Relaxed structures from a DFT study of Pd on Ru's site at the prismatic ⟨a⟩ edge dislocation in Ru (P63/mmc)

They can include metastable forms and reference structures, such as a clean host or a free molecule. Learned potentials proposed many of the starting structures, and made any amorphous part.

The defect in the dipole's cell (PdRu647), relaxed in PBEsol with the first 422 atoms held:
648
Lattice="36.5623 0 0 1.2785 27.9945 0 0 0 8.4954" pbc="T T T"
Ru 33.139 1.44 0.001
Ru 16.396 1.511 0.001
Ru 13.59 1.647 0.001
Ru 35.95 1.571 0.001
Ru 2.203 1.706 0.001
Ru 5.069 1.844 0.001
Ru 10.767 1.772 0.001
Ru 7.897 1.909 0.001
Ru 20.654 3.629 0.001
Ru 28.887 3.576 0.001
Ru 17.89 3.741 0.001
Ru 31.65 3.666 0.001
Ru 34.426 3.784 0.001
Ru 0.657 3.914 0.001
Ru 15.121 3.865 0.001
Ru 12.313 3.998 0.001
Ru 3.474 4.056 0.001
Ru 9.509 4.143 0.001
Ru 6.395 4.243 0.001
Ru 22.066 5.915 0.001
Ru 24.777 5.869 0.001
Ru 27.488 5.876 0.001
Ru 30.207 5.932 0.001
Ru 19.352 6 0.001
Ru 32.933 6.026 0.001
Ru 16.627 6.112 0.001
Ru 35.669 6.143 0.001
Ru 13.882 6.231 0.001
Ru 1.887 6.271 0.001
Ru 4.671 6.44 0
Ru 8.126 6.424 0.002
Ru 11.076 6.373 0.001
Ru 23.445 8.224 0.001
Ru 26.122 8.202 0.002
Ru 28.802 8.229 0.001
Ru 20.774 8.295 0.001
Ru 31.477 8.304 0.001
Ru 18.115 8.397 0.001
Ru 34.137 8.417 0.001
Ru 15.479 8.521 0.001
Ru 36.764 8.554 0.001
Ru 2.775 8.739 0.001
Ru 12.884 8.674 0.001
Ru 5.314 8.927 0
Ru 10.343 8.872 0.001
Ru 7.816 8.973 0
Ru 24.787 10.545 0.002
Ru 27.44 10.544 0.001
Ru 22.142 10.601 0.001
Ru 30.089 10.6 0.002
Ru 19.509 10.702 0.001
Ru 32.725 10.705 0.001
Ru 16.89 10.828 0.001
Ru 35.343 10.842 0.001
Ru 1.378 11.002 0.001
Ru 14.286 10.968 0.001
Ru 11.699 11.111 0
Ru 3.963 11.15 0
Ru 9.12 11.232 0
Ru 6.54 11.268 0
Ru 18.256 13.143 0.001
Ru 33.964 13.14 0.001
Ru 15.657 13.281 0.001
Ru 36.562 13.297 0.001
Ru 2.6 13.446 0.001
Ru 13.059 13.422 0.001
Ru 10.453 13.534 0
Ru 5.211 13.555 0
Ru 7.834 13.588 0
Ru 17.01 15.596 0.001
Ru 35.2 15.591 0.001
Ru 1.245 15.732 0.001
Ru 14.404 15.726 0.001
Ru 3.868 15.844 0.001
Ru 11.784 15.834 0.001
Ru 6.508 15.903 0
Ru 9.151 15.898 0
Ru 15.769 18.034 0.001
Ru 36.43 18.025 0.001
Ru 2.503 18.141 0.001
Ru 13.133 18.141 0.001
Ru 5.159 18.216 0.001
Ru 7.822 18.243 0
Ru 10.483 18.217 0.001
Ru 1.092 20.422 0.001
Ru 14.523 20.439 0.001
Ru 3.776 20.514 0.001
Ru 11.845 20.524 0.001
Ru 6.469 20.566 0.001
Ru 9.158 20.57 0.001
Ru 2.343 22.786 0.001
Ru 13.249 22.813 0.001
Ru 5.077 22.868 0.001
Ru 7.804 22.904 0.001
Ru 10.526 22.884 0.001
Ru 37.432 25.022 0.001
Ru 3.651 25.136 0.001
Ru 14.694 25.067 0.001
Ru 6.417 25.216 0.001
Ru 9.171 25.229 0.001
Ru 11.925 25.176 0.001
Ru 35.924 27.229 0.001
Ru 16.175 27.292 0.001
Ru 2.173 27.36 0.001
Ru 13.38 27.418 0.001
Ru 4.981 27.483 0.001
Ru 10.567 27.534 0.001
Ru 7.786 27.562 0.001
Ru 14.957 0.839 2.125
Ru 34.579 0.771 2.125
Ru 0.827 0.902 2.125
Ru 3.659 1.037 2.125
Ru 12.157 0.965 2.125
Ru 6.496 1.134 2.125
Ru 9.307 1.102 2.125
Ru 19.245 2.928 2.125
Ru 30.288 2.863 2.125
Ru 16.472 3.05 2.125
Ru 33.07 2.978 2.125
Ru 35.86 3.106 2.125
Ru 2.108 3.243 2.125
Ru 13.678 3.187 2.125
Ru 10.872 3.315 2.124
Ru 4.968 3.399 2.125
Ru 7.934 3.515 2.124
Ru 23.413 5.112 2.125
Ru 26.134 5.093 2.125
Ru 28.861 5.13 2.125
Ru 20.689 5.183 2.125
Ru 31.595 5.213 2.125
Ru 17.957 5.288 2.125
Ru 34.339 5.323 2.125
Ru 0.541 5.446 2.125
Ru 15.217 5.404 2.125
Ru 12.43 5.527 2.125
Ru 3.346 5.568 2.125
Ru 6.318 5.638 2.125
Ru 9.603 5.611 2.124
Ru 24.779 7.427 2.125
Ru 27.469 7.432 2.125
Ru 22.092 7.472 2.125
Ru 30.161 7.484 2.125
Ru 19.414 7.556 2.125
Ru 32.845 7.577 2.125
Ru 16.748 7.666 2.125
Ru 35.508 7.695 2.125
Ru 1.57 7.84 2.125
Ru 14.112 7.795 2.125
Ru 4.108 8.04 2.125
Ru 6.596 8.019 2.122
Ru 11.534 7.96 2.124
Ru 9.025 8.075 2.125
Ru 23.453 9.779 2.125
Ru 26.115 9.755 2.125
Ru 28.778 9.782 2.125
Ru 20.803 9.855 2.125
Ru 31.433 9.858 2.125
Ru 18.169 9.961 2.125
Ru 34.069 9.974 2.125
Ru 15.552 10.085 2.125
Ru 36.681 10.11 2.125
Ru 12.957 10.219 2.124
Ru 2.706 10.267 2.124
Ru 5.28 10.43 2.124
Ru 10.38 10.374 2.124
Ru 7.823 10.495 2.124
Ru 19.533 12.269 2.125
Ru 32.691 12.267 2.125
Ru 16.926 12.399 2.125
Ru 35.298 12.409 2.125
Ru 14.328 12.541 2.125
Ru 1.331 12.571 2.125
Ru 3.927 12.704 2.124
Ru 11.735 12.678 2.124
Ru 6.529 12.803 2.124
Ru 9.135 12.777 2.124
Ru 15.679 14.852 2.125
Ru 36.534 14.86 2.125
Ru 2.579 14.997 2.124
Ru 13.073 14.981 2.124
Ru 5.198 15.096 2.124
Ru 7.83 15.126 2.124
Ru 10.457 15.081 2.124
Ru 1.212 17.295 2.125
Ru 14.427 17.294 2.125
Ru 3.847 17.399 2.124
Ru 11.796 17.395 2.124
Ru 6.497 17.454 2.124
Ru 9.149 17.451 2.124
Ru 2.46 19.695 2.125
Ru 13.163 19.7 2.124
Ru 5.136 19.769 2.124
Ru 7.815 19.795 2.124
Ru 10.493 19.772 2.124
Ru 1.005 21.973 2.125
Ru 14.585 21.995 2.125
Ru 3.73 22.066 2.125
Ru 6.45 22.121 2.124
Ru 9.16 22.127 2.124
Ru 11.872 22.081 2.124
Ru 2.289 24.333 2.125
Ru 5.052 24.422 2.124
Ru 10.537 24.442 2.125
Ru 13.284 24.367 2.125
Ru 7.796 24.463 2.124
Ru 14.748 26.611 2.125
Ru 37.363 26.559 2.125
Ru 3.606 26.682 2.125
Ru 11.949 26.733 2.125
Ru 6.4 26.777 2.125
Ru 9.174 26.795 2.124
Ru 33.139 1.44 4.249
Ru 16.396 1.511 4.249
Ru 13.59 1.647 4.249
Ru 35.95 1.571 4.249
Ru 2.203 1.706 4.249
Ru 5.069 1.844 4.248
Ru 10.767 1.772 4.249
Ru 7.897 1.909 4.248
Ru 20.654 3.629 4.249
Ru 28.887 3.576 4.249
Ru 17.89 3.741 4.249
Ru 31.65 3.666 4.249
Ru 34.426 3.784 4.249
Ru 0.657 3.914 4.249
Ru 15.121 3.864 4.249
Ru 12.313 3.998 4.249
Ru 3.474 4.056 4.248
Ru 9.509 4.143 4.249
Ru 6.395 4.243 4.249
Ru 22.066 5.915 4.249
Ru 24.777 5.869 4.249
Ru 27.488 5.876 4.249
Ru 30.207 5.932 4.249
Ru 19.352 6 4.249
Ru 32.933 6.026 4.249
Ru 16.627 6.112 4.249
Ru 35.669 6.143 4.249
Ru 13.882 6.231 4.248
Ru 1.887 6.271 4.248
Ru 4.671 6.439 4.248
Ru 8.126 6.424 4.25
Ru 11.076 6.373 4.249
Ru 23.445 8.224 4.249
Ru 26.122 8.202 4.249
Ru 28.802 8.229 4.249
Ru 20.774 8.295 4.249
Ru 31.477 8.304 4.249
Ru 18.115 8.397 4.249
Ru 34.137 8.417 4.249
Ru 15.479 8.521 4.249
Ru 36.764 8.554 4.249
Ru 2.775 8.739 4.248
Ru 12.884 8.674 4.248
Ru 5.314 8.927 4.248
Ru 10.343 8.872 4.249
Ru 7.816 8.973 4.247
Ru 24.787 10.545 4.249
Ru 27.44 10.544 4.249
Ru 22.142 10.601 4.249
Ru 30.089 10.6 4.249
Ru 19.509 10.702 4.249
Ru 32.725 10.705 4.249
Ru 16.89 10.828 4.249
Ru 35.343 10.842 4.249
Ru 1.378 11.002 4.248
Ru 14.286 10.968 4.249
Ru 11.699 11.111 4.248
Ru 3.963 11.15 4.248
Ru 9.12 11.232 4.248
Ru 6.54 11.268 4.248
Ru 18.256 13.143 4.249
Ru 33.964 13.14 4.249
Ru 15.657 13.281 4.249
Ru 36.562 13.297 4.249
Ru 2.6 13.446 4.248
Ru 13.059 13.422 4.248
Ru 10.453 13.534 4.248
Ru 5.211 13.555 4.248
Ru 7.834 13.588 4.248
Ru 17.01 15.596 4.249
Ru 35.2 15.591 4.249
Ru 1.245 15.732 4.248
Ru 14.404 15.726 4.248
Ru 3.868 15.844 4.248
Ru 11.784 15.834 4.248
Ru 6.508 15.903 4.248
Ru 9.151 15.898 4.248
Ru 15.769 18.034 4.249
Ru 36.43 18.025 4.249
Ru 2.503 18.141 4.248
Ru 13.133 18.141 4.248
Ru 5.159 18.216 4.248
Ru 7.822 18.243 4.248
Ru 10.483 18.217 4.248
Ru 1.092 20.422 4.249
Ru 14.523 20.439 4.248
Ru 3.776 20.514 4.248
Ru 11.845 20.524 4.248
Ru 6.469 20.566 4.248
Ru 9.158 20.57 4.248
Ru 2.343 22.786 4.249
Ru 13.249 22.813 4.248
Ru 5.077 22.868 4.248
Ru 7.804 22.904 4.248
Ru 10.526 22.884 4.248
Ru 37.432 25.022 4.249
Ru 3.651 25.136 4.249
Ru 14.694 25.067 4.249
Ru 6.417 25.216 4.248
Ru 9.171 25.229 4.248
Ru 11.925 25.176 4.248
Ru 35.924 27.229 4.249
Ru 16.175 27.292 4.249
Ru 2.173 27.36 4.249
Ru 13.38 27.418 4.249
Ru 4.981 27.483 4.249
Ru 10.567 27.534 4.248
Ru 7.786 27.562 4.248
Ru 14.957 0.839 6.372
Ru 34.579 0.771 6.373
Ru 0.827 0.902 6.372
Ru 3.659 1.037 6.372
Ru 12.157 0.965 6.373
Ru 6.496 1.134 6.372
Ru 9.307 1.102 6.372
Ru 19.245 2.928 6.373
Ru 30.288 2.863 6.373
Ru 16.472 3.05 6.373
Ru 33.07 2.978 6.373
Ru 35.86 3.106 6.372
Ru 2.108 3.243 6.372
Ru 13.678 3.187 6.373
Ru 10.872 3.315 6.372
Ru 4.968 3.399 6.372
Ru 7.934 3.515 6.372
Ru 23.413 5.112 6.373
Ru 26.134 5.093 6.373
Ru 28.861 5.13 6.373
Ru 20.689 5.183 6.373
Ru 31.595 5.213 6.373
Ru 17.957 5.288 6.373
Ru 34.339 5.323 6.372
Ru 0.541 5.446 6.372
Ru 15.217 5.404 6.373
Ru 12.43 5.527 6.373
Ru 3.346 5.568 6.373
Ru 6.318 5.638 6.373
Ru 9.602 5.611 6.372
Ru 24.779 7.427 6.373
Ru 27.469 7.432 6.373
Ru 22.092 7.472 6.373
Ru 30.161 7.484 6.373
Ru 19.414 7.556 6.373
Ru 32.845 7.577 6.372
Ru 16.748 7.666 6.373
Ru 35.508 7.695 6.373
Ru 1.57 7.84 6.373
Ru 14.112 7.795 6.372
Ru 4.108 8.04 6.372
Ru 6.596 8.019 6.37
Ru 11.534 7.96 6.372
Ru 9.025 8.075 6.372
Ru 23.453 9.779 6.373
Ru 26.115 9.755 6.373
Ru 28.778 9.782 6.373
Ru 20.803 9.855 6.373
Ru 31.433 9.858 6.373
Ru 18.169 9.961 6.373
Ru 34.069 9.974 6.373
Ru 15.552 10.085 6.372
Ru 36.681 10.11 6.372
Ru 12.957 10.219 6.372
Ru 2.706 10.267 6.372
Ru 5.28 10.43 6.371
Ru 10.38 10.374 6.372
Ru 7.823 10.495 6.371
Ru 19.533 12.269 6.373
Ru 32.691 12.267 6.373
Ru 16.926 12.399 6.372
Ru 35.298 12.409 6.372
Ru 14.328 12.541 6.372
Ru 1.331 12.571 6.372
Ru 3.927 12.704 6.372
Ru 11.735 12.678 6.372
Ru 6.529 12.803 6.371
Ru 9.135 12.777 6.371
Ru 15.679 14.852 6.372
Ru 36.534 14.86 6.372
Ru 2.579 14.997 6.372
Ru 13.073 14.981 6.372
Ru 5.198 15.096 6.371
Ru 7.83 15.126 6.372
Ru 10.457 15.081 6.371
Ru 1.212 17.295 6.372
Ru 14.427 17.294 6.372
Ru 3.847 17.399 6.372
Ru 11.796 17.395 6.372
Ru 6.497 17.454 6.372
Ru 9.149 17.451 6.372
Ru 2.46 19.695 6.372
Ru 13.163 19.7 6.372
Ru 5.136 19.769 6.372
Ru 7.815 19.795 6.372
Ru 10.493 19.772 6.372
Ru 1.005 21.973 6.372
Ru 14.585 21.995 6.372
Ru 3.73 22.066 6.372
Ru 6.45 22.121 6.372
Ru 9.16 22.127 6.372
Ru 11.872 22.081 6.372
Ru 2.289 24.333 6.372
Ru 5.052 24.422 6.372
Ru 10.537 24.442 6.372
Ru 13.284 24.367 6.372
Ru 7.796 24.463 6.372
Ru 14.748 26.611 6.372
Ru 37.363 26.559 6.372
Ru 3.606 26.682 6.372
Ru 11.949 26.733 6.372
Ru 6.4 26.777 6.372
Ru 9.174 26.795 6.372
Ru 24.767 1.191 0.001
Ru 27.539 1.213 0.001
Ru 21.996 1.251 0.001
Ru 30.338 1.32 0.002
Ru 19.191 1.385 0.002
Ru 23.402 3.55 0.001
Ru 26.141 3.53 0.001
Ru 23.478 12.914 0.002
Ru 26.106 12.873 0.001
Ru 28.738 12.904 0.002
Ru 20.863 13.014 0.001
Ru 31.356 13.005 0.001
Ru 24.799 15.217 0.001
Ru 27.406 15.2 0
Ru 22.2 15.319 0.001
Ru 30.008 15.301 0.001
Ru 32.603 15.431 0.001
Ru 19.608 15.451 0.001
Ru 26.106 17.497 0.006
Ru 23.552 17.622 0.002
Ru 28.651 17.583 0.003
Ru 31.228 17.737 0.001
Ru 20.974 17.771 0.001
Ru 18.382 17.909 0.001
Ru 33.816 17.889 0.001
Ru 24.898 19.935 0.027
Ru 22.387 20.031 0.003
Ru 27.323 19.972 0.008
Ru 29.825 19.964 0
Ru 19.817 20.199 0.004
Ru 32.367 20.166 0.001
Ru 17.184 20.328 0
Ru 34.994 20.303 0.001
Ru 24.269 22.348 0.009
Ru 27.758 22.314 0.006
Ru 30.633 22.433 0.003
Ru 21.483 22.469 0.005
Ru 18.708 22.59 0
Ru 33.421 22.555 0.001
Ru 15.976 22.708 0.001
Ru 36.168 22.677 0.001
Ru 29.016 24.618 0.012
Ru 23.046 24.681 0.005
Ru 20.25 24.81 0.001
Ru 31.852 24.761 0.001
Ru 17.461 24.947 0.001
Ru 34.653 24.898 0.002
Ru 27.44 26.843 0.002
Ru 24.645 26.867 0.002
Ru 30.293 26.966 0.002
Ru 33.12 27.101 0.001
Ru 18.978 27.159 0.002
Ru 23.38 0.446 2.125
Ru 26.15 0.422 2.125
Ru 28.964 0.517 2.125
Ru 20.56 0.574 2.125
Ru 31.768 0.642 2.125
Ru 17.764 0.705 2.125
Ru 22.017 2.813 2.125
Ru 24.768 2.762 2.125
Ru 27.521 2.777 2.125
Ru 24.786 12.099 2.125
Ru 27.43 12.096 2.125
Ru 22.152 12.162 2.125
Ru 30.068 12.157 2.125
Ru 26.102 14.411 2.126
Ru 28.726 14.446 2.126
Ru 23.482 14.46 2.125
Ru 20.876 14.572 2.125
Ru 31.335 14.556 2.125
Ru 18.278 14.713 2.125
Ru 33.934 14.704 2.125
Ru 27.393 16.731 2.126
Ru 24.812 16.761 2.125
Ru 22.234 16.883 2.125
Ru 29.969 16.858 2.126
Ru 19.646 17.023 2.125
Ru 32.557 16.997 2.125
Ru 17.045 17.166 2.125
Ru 35.155 17.157 2.125
Ru 26.118 19.021 2.126
Ru 23.586 19.126 2.125
Ru 28.616 19.087 2.126
Ru 21.043 19.317 2.125
Ru 31.158 19.272 2.125
Ru 33.734 19.446 2.125
Ru 18.451 19.472 2.125
Ru 15.82 19.597 2.125
Ru 36.363 19.581 2.125
Ru 29.366 21.544 2.126
Ru 22.809 21.61 2.125
Ru 25.8 21.578 2.123
Ru 32.082 21.735 2.125
Ru 20.038 21.766 2.125
Ru 17.301 21.882 2.125
Ru 34.847 21.854 2.125
Ru 27.611 23.737 2.125
Ru 24.402 23.837 2.125
Ru 21.614 24.001 2.124
Ru 30.485 23.955 2.126
Ru 18.808 24.132 2.125
Ru 33.302 24.088 2.125
Ru 36.08 24.216 2.125
Ru 16.045 24.255 2.125
Ru 26.051 26.039 2.126
Ru 23.172 26.218 2.125
Ru 28.879 26.156 2.125
Ru 20.344 26.349 2.125
Ru 31.752 26.297 2.125
Ru 34.558 26.432 2.125
Ru 17.541 26.486 2.125
Ru 24.767 1.191 4.25
Ru 27.539 1.214 4.249
Ru 21.995 1.251 4.249
Ru 30.338 1.32 4.248
Ru 19.191 1.385 4.249
Ru 23.402 3.549 4.249
Ru 26.141 3.53 4.249
Ru 23.478 12.914 4.249
Ru 26.106 12.873 4.249
Ru 28.738 12.904 4.249
Ru 20.863 13.014 4.249
Ru 31.356 13.005 4.249
Ru 24.798 15.217 4.25
Ru 22.2 15.319 4.249
Ru 30.008 15.301 4.25
Ru 32.603 15.431 4.249
Ru 19.608 15.451 4.249
Ru 26.106 17.498 4.245
Ru 23.551 17.622 4.248
Ru 28.65 17.583 4.248
Ru 31.228 17.737 4.25
Ru 20.974 17.771 4.249
Ru 18.382 17.909 4.25
Ru 33.816 17.889 4.249
Ru 24.898 19.935 4.222
Ru 22.387 20.031 4.248
Ru 27.323 19.973 4.246
Ru 29.825 19.964 4.25
Ru 19.817 20.199 4.245
Ru 32.367 20.166 4.249
Ru 17.184 20.328 4.25
Ru 34.994 20.303 4.249
Ru 24.271 22.348 4.242
Ru 27.757 22.314 4.244
Ru 30.633 22.433 4.247
Ru 21.482 22.469 4.244
Ru 18.708 22.59 4.249
Ru 33.421 22.555 4.249
Ru 15.976 22.708 4.249
Ru 36.168 22.677 4.249
Ru 29.015 24.618 4.239
Ru 23.046 24.681 4.245
Ru 20.25 24.81 4.249
Ru 31.852 24.761 4.25
Ru 17.461 24.947 4.248
Ru 34.652 24.898 4.248
Ru 27.44 26.843 4.248
Ru 24.645 26.867 4.248
Ru 30.292 26.966 4.249
Ru 33.12 27.102 4.249
Ru 18.978 27.159 4.248
Ru 27.406 15.2 4.251
Ru 26.034 24.409 4.258
Ru 21.783 27.026 4.251
Ru 23.378 0.445 6.373
Ru 26.153 0.422 6.373
Ru 28.966 0.52 6.373
Ru 20.559 0.576 6.373
Ru 31.768 0.642 6.373
Ru 17.765 0.704 6.373
Ru 22.017 2.813 6.373
Ru 24.769 2.761 6.373
Ru 27.52 2.777 6.373
Ru 24.786 12.099 6.373
Ru 27.43 12.097 6.373
Ru 22.152 12.162 6.373
Ru 30.068 12.157 6.373
Ru 26.101 14.412 6.373
Ru 28.725 14.446 6.373
Ru 23.481 14.459 6.373
Ru 20.876 14.573 6.373
Ru 31.334 14.557 6.373
Ru 18.278 14.713 6.373
Ru 33.934 14.705 6.373
Ru 27.387 16.74 6.373
Ru 24.812 16.761 6.373
Ru 22.236 16.889 6.373
Ru 29.966 16.86 6.373
Ru 19.646 17.022 6.373
Ru 32.556 16.997 6.373
Ru 17.045 17.166 6.373
Ru 35.155 17.157 6.373
Ru 26.102 19.013 6.373
Ru 23.59 19.134 6.372
Ru 28.606 19.092 6.373
Ru 21.043 19.319 6.373
Ru 31.154 19.274 6.373
Ru 33.733 19.447 6.373
Ru 18.453 19.473 6.373
Ru 15.82 19.597 6.372
Ru 36.362 19.58 6.373
Ru 29.378 21.545 6.373
Ru 22.754 21.593 6.372
Pd 25.949 21.633 6.374
Ru 32.082 21.739 6.373
Ru 20.047 21.77 6.373
Ru 17.299 21.881 6.373
Ru 34.847 21.854 6.373
Ru 24.382 23.841 6.372
Ru 27.67 23.782 6.373
Ru 21.615 24.002 6.372
Ru 30.478 23.958 6.373
Ru 18.806 24.131 6.372
Ru 33.306 24.089 6.373
Ru 36.079 24.216 6.373
Ru 16.046 24.255 6.372
Ru 26.047 26.04 6.373
Ru 23.181 26.205 6.372
Ru 28.884 26.151 6.373
Ru 20.341 26.349 6.373
Ru 31.752 26.298 6.373
Ru 34.558 26.432 6.373
Ru 17.542 26.486 6.372
Ru 26.034 24.409 8.49
Ru 21.783 27.026 8.494
